Relaxed surfaces of YS3Sr2 (P63/mmc)

Miller indices refer to the conventional cell with roughly a = 4.0 Å, c = 21.1 Å. A slab's termination, or an adsorbate's site, needn't be the most stable one. Unless it was free, the lattice is the bulk crystal's, which may come from another functional.

A (10-10) slab (24 S, 16 Sr and 8 Y atoms, net moment 2.5 μB), relaxed in r2SCAN+rVV10:
48
Lattice="4.0481 0 0 0 21.0082 0 0 0 32.8905" pbc="T T F"
Y 0 5.252 8.255
S 2.024 3.521 8.829
S 2.024 6.983 8.829
Sr 0 1.779 10.04
Sr 0 8.725 10.04
S 2.024 10.555 11.067
S 2.024 20.957 11.067
Y 2.024 5.252 11.238
Sr 0 12.285 12.324
Sr 0 19.228 12.324
S 0 3.567 12.379
S 0 6.937 12.379
Sr 2.024 1.762 13.493
Sr 2.024 8.742 13.493
S 2.024 14.063 13.582
S 2.024 17.45 13.582
Y 0 5.252 14.684
S 0 10.534 14.657
Y 0 15.756 14.723
S 0 20.979 14.657
S 2.024 3.593 15.835
S 2.024 6.911 15.835
Sr 2.024 12.294 15.89
Sr 2.024 19.219 15.89
Sr 0 1.789 17
Sr 0 8.715 17
S 0 14.097 17.056
S 0 17.415 17.056
S 2.024 0.03 18.233
Y 2.024 5.252 18.167
S 2.024 10.474 18.233
Y 2.024 15.756 18.206
S 0 3.558 19.308
S 0 6.946 19.308
Sr 0 12.266 19.398
Sr 0 19.246 19.398
S 2.024 14.071 20.511
S 2.024 17.441 20.511
Sr 2.024 1.781 20.566
Sr 2.024 8.723 20.566
Y 0 15.756 21.652
S 0 0.051 21.824
S 0 10.453 21.824
Sr 2.024 12.283 22.85
Sr 2.024 19.229 22.85
S 0 14.025 24.062
S 0 17.487 24.062
Y 2.024 15.756 24.636

A (10-10) slab with S6Sr4 beyond the crystal's formula (60 S, 40 Sr and 18 Y atoms, net moment 1.1 μB), relaxed in r2SCAN+rVV10:
118
Lattice="8.0963 0 0 0 21.0082 0 0 0 36.399" pbc="T T F"
Y 0 5.252 8.358
S 1.916 3.524 9.045
S 6.18 3.524 9.045
S 1.916 6.98 9.045
S 6.18 6.98 9.045
Sr 4.048 1.813 9.922
Sr 4.048 8.691 9.922
Sr 0 1.674 10.038
Sr 0 8.83 10.038
S 2.056 10.597 11.077
S 6.04 10.597 11.077
S 2.056 20.916 11.077
S 6.04 20.916 11.077
Y 1.968 5.252 11.238
Y 6.129 5.252 11.238
S 4.048 3.584 12.306
S 4.048 6.921 12.306
Sr 0 12.294 12.321
Sr 4.048 12.305 12.326
Sr 0 19.218 12.321
Sr 4.048 19.207 12.326
S 0 3.564 12.403
S 0 6.94 12.403
Sr 2.039 1.747 13.469
Sr 6.057 1.747 13.469
Sr 2.039 8.757 13.469
Sr 6.057 8.757 13.469
S 2.021 14.075 13.594
S 6.076 14.075 13.594
S 2.021 17.438 13.594
S 6.076 17.438 13.594
S 0 10.527 14.644
S 0 20.986 14.644
Y 0 5.252 14.707
Y 4.048 5.252 14.679
S 4.048 10.536 14.658
Y 0 15.756 14.733
Y 4.048 15.756 14.733
S 4.048 20.976 14.658
S 2.033 3.576 15.82
S 6.063 3.576 15.82
S 2.033 6.928 15.82
S 6.063 6.928 15.82
Sr 2.022 12.295 15.884
Sr 6.075 12.295 15.884
Sr 2.022 19.217 15.884
Sr 6.075 19.217 15.884
Sr 0 1.787 16.995
Sr 4.048 1.782 17.002
Sr 0 8.717 16.995
Sr 4.048 8.722 17.002
S 0 14.105 17.063
S 4.048 14.103 17.062
S 0 17.407 17.063
S 4.048 17.409 17.062
Y 2.024 5.252 18.136
Y 6.072 5.252 18.136
S 2.024 -0.002 18.197
S 6.072 -0.002 18.197
S 2.024 10.506 18.197
S 6.072 10.506 18.197
Y 2.026 15.756 18.244
Y 6.07 15.756 18.244
S 0 3.603 19.322
S 4.048 3.604 19.322
S 0 6.901 19.322
S 4.048 6.9 19.322
Sr 0 12.295 19.395
Sr 4.048 12.298 19.401
Sr 0 19.217 19.395
Sr 4.048 19.214 19.401
Sr 2.026 1.8 20.507
Sr 6.07 1.8 20.507
Sr 2.026 8.704 20.507
Sr 6.07 8.704 20.507
S 2.015 14.088 20.573
S 6.081 14.088 20.573
S 2.015 17.424 20.573
S 6.081 17.424 20.573
S 0 0.032 21.729
S 4.048 0.023 21.743
Y 0 5.252 21.656
Y 4.048 5.252 21.657
S 0 10.472 21.729
S 4.048 10.481 21.743
Y 0 15.756 21.73
Y 4.048 15.756 21.691
S 2.028 3.568 22.799
S 6.069 3.568 22.799
S 2.028 6.936 22.799
S 6.069 6.936 22.799
Sr 2.008 12.244 22.921
Sr 6.088 12.244 22.921
Sr 2.008 19.268 22.921
Sr 6.088 19.268 22.921
S 4.048 14.067 23.987
S 4.048 17.445 23.987
Sr 0 1.803 24.062
Sr 4.048 1.793 24.066
Sr 0 8.701 24.062
Sr 4.048 8.712 24.066
S 0 14.083 24.086
S 0 17.429 24.086
Y 2.086 15.756 25.147
Y 6.01 15.756 25.147
S 1.992 0.092 25.313
S 6.105 0.092 25.313
S 1.992 10.413 25.313
S 6.105 10.413 25.313
Sr 4.048 12.171 26.358
Sr 4.048 19.342 26.358
Sr 0 12.315 26.47
Sr 0 19.197 26.47
S 2.133 14.027 27.343
S 5.963 14.027 27.343
S 2.133 17.485 27.343
S 5.963 17.485 27.343
Y 4.048 15.756 28.028

A (10-10) slab with S2Y2 beyond the crystal's formula (50 S, 32 Sr and 18 Y atoms), relaxed in r2SCAN+rVV10:
100
Lattice="4.0481 0 0 0 42.0164 0 0 0 32.9097" pbc="T T F"
Y 2.024 5.164 8.224
Y 2.024 26.359 8.28
S 0 3.439 8.805
S 0 6.894 8.776
S 0 24.633 8.831
S 0 28.082 8.859
Sr 2.024 1.697 10.021
Sr 2.024 8.673 9.954
Sr 2.024 22.844 10
Sr 2.024 29.82 10.078
S 2.024 16.947 10.313
S 0 10.454 11.006
S 0 21.091 11.064
S 0 31.625 11.122
S 0 41.906 11.069
Y 0 5.197 11.224
Y 0 26.322 11.285
Y 0 15.839 11.429
Sr 2.024 19.256 12.135
Sr 2.024 12.253 12.151
S 2.024 3.511 12.338
S 2.024 6.902 12.315
S 2.024 24.618 12.374
S 2.024 28.008 12.396
Sr 2.024 33.331 12.407
Sr 2.024 40.192 12.351
Sr 0 8.732 13.431
Sr 0 1.72 13.481
Sr 0 22.774 13.489
Sr 0 29.803 13.538
S 0 14.079 13.572
S 0 17.43 13.621
S 0 38.447 13.63
S 0 35.076 13.673
Y 2.024 5.227 14.619
S 2.024 10.54 14.582
S 2.024 20.97 14.648
Y 2.024 26.292 14.69
S 2.024 31.566 14.73
S 2.024 41.966 14.665
Y 2.024 15.73 14.846
Y 2.024 36.768 14.798
S 0 3.578 15.794
S 0 6.891 15.771
Sr 0 12.281 15.84
S 0 24.603 15.821
S 0 27.962 15.832
Sr 0 19.239 15.897
Sr 0 40.222 15.923
Sr 0 33.31 15.984
Sr 2.024 8.706 16.924
Sr 2.024 1.795 16.984
Sr 2.024 22.776 17.013
S 2.024 14.053 17.078
S 2.024 17.412 17.089
Sr 2.024 29.735 17.069
S 2.024 35.126 17.137
S 2.024 38.438 17.113
Y 0 5.248 18.109
Y 0 26.285 18.064
S 0 0.05 18.242
S 0 10.45 18.179
Y 0 15.723 18.22
S 0 21.045 18.262
S 0 31.477 18.325
Y 0 36.79 18.289
S 2.024 6.94 19.235
S 2.024 3.569 19.277
S 2.024 24.584 19.289
S 2.024 27.937 19.339
Sr 2.024 12.212 19.371
Sr 2.024 19.24 19.421
Sr 2.024 40.296 19.426
Sr 2.024 33.285 19.476
Sr 0 8.684 20.501
S 0 14.007 20.514
S 0 17.397 20.536
Sr 0 1.825 20.555
S 0 35.115 20.593
S 0 38.506 20.57
Sr 0 22.759 20.775
Sr 0 29.765 20.756
Y 2.024 26.175 21.481
Y 2.024 15.693 21.625
Y 2.024 36.82 21.684
S 2.024 0.11 21.838
S 2.024 10.39 21.788
S 2.024 20.923 21.846
S 2.024 31.564 21.902
S 0 25.067 22.597
Sr 0 12.194 22.831
Sr 0 19.171 22.91
Sr 0 40.32 22.885
Sr 0 33.344 22.954
S 2.024 13.932 24.05
S 2.024 17.381 24.079
S 2.024 35.124 24.131
S 2.024 38.578 24.102
Y 0 15.656 24.63
Y 0 36.853 24.685

A (10-10) slab with SSr2Y beyond the crystal's formula (52 S, 36 Sr and 18 Y atoms), relaxed in r2SCAN+rVV10:
106
Lattice="4.0481 0 0 0 42.0164 0 0 0 32.9097" pbc="T T F"
Y 2.024 5.163 8.222
Y 2.024 26.341 8.279
S 0 3.441 8.805
S 0 6.888 8.789
Sr 0 12.436 8.831
Sr 0 19.099 8.862
S 0 24.618 8.85
S 0 28.061 8.867
Sr 2.024 8.679 9.9
Sr 2.024 1.705 10.025
Sr 2.024 22.83 9.956
S 2.024 14.087 10.086
S 2.024 17.438 10.105
Sr 2.024 29.792 10.084
S 0 10.512 11.024
S 0 21.001 11.077
S 0 31.599 11.122
S 0 41.916 11.072
Y 0 5.21 11.224
Y 0 15.757 11.289
Y 0 26.296 11.285
S 2.024 3.524 12.34
S 2.024 6.92 12.303
Sr 2.024 12.268 12.35
Sr 2.024 19.238 12.385
S 2.024 24.586 12.367
S 2.024 27.98 12.407
Sr 2.024 33.321 12.386
Sr 2.024 40.201 12.351
Sr 0 1.73 13.485
Sr 0 8.698 13.458
S 0 14.077 13.543
Sr 0 22.803 13.515
Sr 0 29.78 13.542
S 0 17.418 13.556
S 0 35.083 13.634
S 0 38.451 13.624
Y 2.024 5.231 14.624
S 2.024 10.491 14.65
Y 2.024 15.743 14.723
S 2.024 21.009 14.697
Y 2.024 26.275 14.695
S 2.024 31.558 14.712
S 2.024 41.97 14.665
Y 2.024 36.771 14.78
S 0 3.579 15.804
S 0 6.886 15.792
Sr 0 12.28 15.869
Sr 0 19.198 15.889
S 0 24.611 15.857
S 0 27.936 15.87
Sr 0 33.33 15.942
Sr 0 40.22 15.922
Sr 2.024 1.79 16.989
Sr 2.024 8.681 16.968
S 2.024 14.075 17.041
Sr 2.024 22.812 17.021
Sr 2.024 29.73 17.042
S 2.024 17.399 17.053
S 2.024 35.124 17.118
S 2.024 38.43 17.107
Y 0 5.239 18.13
S 0 0.04 18.246
S 0 10.452 18.199
Y 0 15.735 18.215
S 0 21.001 18.214
Y 0 26.267 18.188
S 0 31.519 18.261
Y 0 36.779 18.286
S 2.024 3.559 19.287
S 2.024 6.927 19.276
Sr 2.024 12.23 19.369
Sr 2.024 19.207 19.395
S 2.024 24.593 19.355
S 2.024 27.933 19.368
Sr 2.024 40.279 19.426
Sr 2.024 33.312 19.453
Sr 0 8.689 20.524
S 0 14.03 20.504
S 0 17.424 20.542
Sr 0 22.773 20.526
Sr 0 1.809 20.56
Sr 0 29.742 20.56
S 0 35.089 20.609
S 0 38.485 20.571
Y 2.024 15.714 21.625
Y 2.024 26.254 21.621
Y 2.024 36.8 21.687
S 2.024 0.094 21.839
S 2.024 10.411 21.789
S 2.024 21.009 21.834
S 2.024 31.498 21.886
Sr 0 12.217 22.827
S 0 24.572 22.806
S 0 27.923 22.825
Sr 0 40.305 22.885
Sr 0 19.178 22.952
Sr 0 33.33 23.011
S 2.024 13.949 24.044
Sr 2.024 22.912 24.047
S 2.024 17.391 24.06
Sr 2.024 29.575 24.079
S 2.024 35.12 24.122
S 2.024 38.568 24.105
Y 0 15.669 24.631
Y 0 36.846 24.689

A (10-10) slab with S4Sr4 beyond the crystal's formula (58 S, 40 Sr and 18 Y atoms, net moment 1 μB), relaxed in r2SCAN+rVV10:
116
Lattice="4.0481 0 0 0 42.0164 0 0 0 36.399" pbc="T T F"
Y 0 26.217 8.231
S 2.024 24.49 8.817
S 2.024 27.949 8.803
S 2.024 6.581 9.327
Sr 0 1.932 10.018
Sr 0 8.486 9.993
Sr 0 22.752 10.034
Sr 0 29.7 10.002
S 2.024 0.08 11.02
S 2.024 31.54 11.012
S 2.024 10.434 11.103
S 2.024 20.924 11.066
Y 2.024 26.229 11.219
Y 2.024 5.354 11.536
Sr 0 12.187 12.312
Sr 0 19.199 12.325
S 0 27.92 12.349
Sr 0 33.285 12.252
Sr 0 40.319 12.274
S 0 3.62 12.42
S 0 24.548 12.365
S 0 6.938 12.596
Sr 2.024 29.737 13.449
Sr 2.024 1.812 13.519
Sr 2.024 22.745 13.488
S 2.024 35.093 13.489
S 2.024 38.508 13.497
Sr 2.024 8.783 13.584
S 2.024 14.019 13.59
S 2.024 17.413 13.585
S 0 0.014 14.638
S 0 31.535 14.591
Y 0 36.792 14.633
S 0 10.536 14.738
Y 0 15.719 14.722
S 0 20.96 14.653
Y 0 26.242 14.666
Y 0 5.253 14.863
S 2.024 24.582 15.821
S 2.024 27.909 15.799
Sr 2.024 33.31 15.797
Sr 2.024 40.246 15.838
S 2.024 3.573 15.924
Sr 2.024 12.299 15.931
Sr 2.024 19.197 15.883
S 2.024 6.929 15.962
Sr 0 22.788 16.999
Sr 0 29.716 16.95
S 0 35.123 16.954
S 0 38.433 16.977
Sr 0 1.783 17.051
Sr 0 8.723 17.103
S 0 14.102 17.091
S 0 17.397 17.06
Y 2.024 26.254 18.139
S 2.024 31.504 18.12
Y 2.024 36.772 18.133
S 2.024 21.004 18.195
S 2.024 42.009 18.201
Y 2.024 5.239 18.257
S 2.024 10.51 18.273
Y 2.024 15.756 18.253
S 0 24.615 19.32
S 0 27.906 19.289
Sr 0 33.297 19.29
Sr 0 40.213 19.348
S 0 3.58 19.409
S 0 6.888 19.43
Sr 0 12.303 19.443
Sr 0 19.217 19.393
S 2.024 35.087 20.436
Sr 2.024 22.821 20.506
Sr 2.024 29.7 20.457
S 2.024 38.43 20.485
Sr 2.024 1.777 20.554
Sr 2.024 8.692 20.594
S 2.024 14.105 20.593
S 2.024 17.428 20.569
Y 0 36.751 21.532
S 0 31.469 21.646
Y 0 15.77 21.745
S 0 21.053 21.732
Y 0 26.291 21.661
Y 0 5.222 21.755
S 0 10.475 21.797
S 0 41.999 21.754
S 2.024 24.595 22.806
S 2.024 27.995 22.803
Sr 2.024 33.213 22.797
S 2.024 3.502 22.9
S 2.024 6.921 22.905
Sr 2.024 12.269 22.938
Sr 2.024 19.273 22.898
Sr 2.024 40.212 22.871
S 0 35.063 23.795
S 0 14.082 24.048
S 0 17.473 24.031
S 0 38.404 24.019
Sr 0 1.704 24.11
Sr 0 8.723 24.135
Sr 0 22.818 24.06
Sr 0 29.814 24.071
Y 2.024 36.639 24.848
Y 2.024 15.783 25.143
S 2.024 21.09 25.323
S 2.024 31.576 25.285
S 2.024 10.47 25.379
S 2.024 41.933 25.369
Sr 0 12.302 26.392
Sr 0 19.271 26.358
Sr 0 33.508 26.396
Sr 0 40.12 26.414
S 2.024 35.42 27.057
S 2.024 14.064 27.579
S 2.024 17.522 27.564
Y 0 15.796 28.146

A (10-10) slab with S2Sr2Y2 beyond the crystal's formula (50 S, 34 Sr and 18 Y atoms, net moment 3.6 μB), relaxed in r2SCAN+rVV10:
102
Lattice="4.0481 0 0 0 42.0164 0 0 0 32.9097" pbc="T T F"
Y 2.024 5.186 8.239
Y 2.024 26.309 8.263
S 0 3.461 8.824
S 0 6.918 8.793
S 0 24.581 8.833
Sr 0 18.954 8.859
S 0 28.031 8.853
Sr 2.024 22.774 9.917
Sr 2.024 1.717 10.037
Sr 2.024 8.693 9.974
S 2.024 17.244 10.133
Sr 2.024 29.769 10.07
S 0 10.489 11.008
S 0 20.926 11.033
S 0 31.579 11.116
S 0 41.921 11.079
Y 0 5.218 11.241
Y 0 26.265 11.263
Y 0 15.841 11.483
Sr 2.024 12.304 12.142
S 2.024 6.926 12.333
S 2.024 24.55 12.334
S 2.024 3.529 12.355
Sr 2.024 19.207 12.377
S 2.024 27.954 12.387
Sr 2.024 33.297 12.396
Sr 2.024 40.197 12.354
Sr 0 8.763 13.442
Sr 0 1.732 13.493
Sr 0 22.771 13.476
Sr 0 29.761 13.532
S 0 14.08 13.57
S 0 17.45 13.645
S 0 38.438 13.623
S 0 35.052 13.659
Y 2.024 5.247 14.634
S 2.024 10.572 14.589
S 2.024 20.986 14.671
Y 2.024 26.254 14.673
S 2.024 31.534 14.718
S 2.024 41.97 14.67
Y 2.024 15.749 14.776
Y 2.024 36.751 14.786
S 0 3.595 15.806
S 0 6.915 15.783
S 0 24.588 15.811
S 0 27.924 15.836
Sr 0 12.304 15.851
Sr 0 19.218 15.934
Sr 0 40.216 15.919
Sr 0 33.285 15.973
Sr 2.024 8.73 16.936
Sr 2.024 1.802 16.99
Sr 2.024 22.791 16.972
S 2.024 14.097 17.07
S 2.024 17.421 17.1
Sr 2.024 29.709 17.061
S 2.024 35.103 17.125
S 2.024 38.423 17.102
Y 0 5.266 18.121
Y 0 26.274 18.134
S 0 0.048 18.239
S 0 10.484 18.19
S 0 21.024 18.235
Y 0 15.764 18.26
S 0 31.448 18.317
Y 0 36.771 18.274
S 2.024 6.966 19.25
S 2.024 3.579 19.286
S 2.024 24.556 19.259
S 2.024 27.933 19.338
Sr 2.024 12.258 19.379
Sr 2.024 19.239 19.434
Sr 2.024 40.285 19.416
Sr 2.024 33.253 19.466
Sr 0 8.718 20.512
S 0 14.059 20.53
Sr 0 22.798 20.531
Sr 0 1.82 20.555
S 0 17.465 20.583
S 0 35.092 20.576
S 0 38.489 20.554
Sr 0 29.714 20.76
Y 2.024 26.173 21.419
Y 2.024 15.75 21.648
Y 2.024 36.799 21.667
S 2.024 0.097 21.83
S 2.024 10.436 21.793
S 2.024 21.085 21.875
S 2.024 31.529 21.9
Sr 0 12.243 22.843
S 0 24.763 22.775
Sr 0 33.321 22.934
Sr 0 40.301 22.872
Sr 0 19.242 22.995
S 2.024 13.982 24.06
S 2.024 17.433 24.082
Sr 2.024 23.055 24.055
S 2.024 35.1 24.115
S 2.024 38.557 24.085
Y 0 15.705 24.648
Y 0 36.831 24.669

A (10-10) slab with S2Sr4 beyond the crystal's formula (56 S, 40 Sr and 18 Y atoms, net moment 3.8 μB), relaxed in r2SCAN+rVV10:
114
Lattice="4.0481 0 0 0 42.0164 0 0 0 36.399" pbc="T T F"
Y 0 26.206 8.233
S 2.024 24.477 8.814
S 2.024 27.941 8.795
Sr 0 2.039 10.035
Sr 0 22.738 10.032
Sr 0 29.701 9.987
Sr 0 8.545 10.074
S 2.024 0.154 11.022
S 2.024 31.537 10.996
S 2.024 10.418 11.093
S 2.024 20.913 11.068
Y 2.024 26.223 11.227
Y 2.024 5.286 11.609
Sr 0 33.288 12.235
Sr 0 19.191 12.331
S 0 27.921 12.33
Sr 0 40.366 12.258
Sr 0 12.192 12.352
S 0 24.539 12.353
S 0 3.612 12.505
S 0 6.949 12.527
Sr 2.024 29.736 13.436
Sr 2.024 22.745 13.487
S 2.024 35.098 13.461
S 2.024 38.531 13.468
Sr 2.024 1.8 13.569
Sr 2.024 8.738 13.62
S 2.024 14.004 13.597
S 2.024 17.404 13.591
Y 0 26.241 14.631
S 0 31.536 14.573
Y 0 36.805 14.603
S 0 0.007 14.659
S 0 10.519 14.74
Y 0 15.714 14.736
S 0 20.957 14.654
Y 0 5.269 14.841
S 2.024 24.587 15.822
S 2.024 27.907 15.793
Sr 2.024 33.322 15.774
Sr 2.024 40.233 15.835
Sr 2.024 12.284 15.946
Sr 2.024 19.196 15.885
S 2.024 3.604 15.96
S 2.024 6.92 15.988
Sr 0 29.722 16.931
S 0 35.123 16.934
Sr 0 22.791 16.993
S 0 38.426 16.969
Sr 0 1.796 17.062
Sr 0 8.71 17.123
S 0 14.093 17.1
S 0 17.393 17.065
Y 2.024 26.262 18.142
S 2.024 31.508 18.104
Y 2.024 36.766 18.107
S 2.024 -0.003 18.199
S 2.024 21.007 18.194
Y 2.024 5.247 18.298
S 2.024 10.505 18.289
Y 2.024 15.752 18.257
S 0 24.621 19.318
S 0 27.919 19.286
Sr 0 33.304 19.273
Sr 0 40.215 19.337
S 0 3.588 19.426
Sr 0 19.218 19.393
S 0 6.888 19.458
Sr 0 12.297 19.457
Sr 2.024 29.725 20.447
S 2.024 35.089 20.411
S 2.024 38.411 20.441
Sr 2.024 22.823 20.503
Sr 2.024 1.779 20.562
Sr 2.024 8.689 20.617
S 2.024 14.105 20.601
S 2.024 17.429 20.571
Y 0 36.743 21.553
S 0 21.06 21.731
Y 0 26.298 21.651
S 0 31.491 21.651
S 0 42.007 21.736
Y 0 5.21 21.791
S 0 10.475 21.816
Y 0 15.773 21.751
S 2.024 24.61 22.798
S 2.024 28.006 22.793
Sr 2.024 33.275 22.778
Sr 2.024 40.209 22.831
S 2.024 3.484 22.927
S 2.024 6.916 22.932
Sr 2.024 19.277 22.897
Sr 2.024 12.272 22.95
S 0 35.069 23.854
S 0 38.393 23.877
S 0 17.481 24.033
Sr 0 29.815 24.037
Sr 0 1.65 24.137
S 0 14.089 24.056
Sr 0 22.826 24.054
Sr 0 8.724 24.155
Y 2.024 36.725 24.832
Y 2.024 15.792 25.147
S 2.024 21.103 25.32
S 2.024 31.586 25.296
S 2.024 10.477 25.395
S 2.024 41.864 25.37
Sr 0 33.464 26.305
Sr 0 39.974 26.347
Sr 0 12.312 26.403
Sr 0 19.281 26.356
S 2.024 14.077 27.586
S 2.024 17.537 27.566
Y 0 15.81 28.151
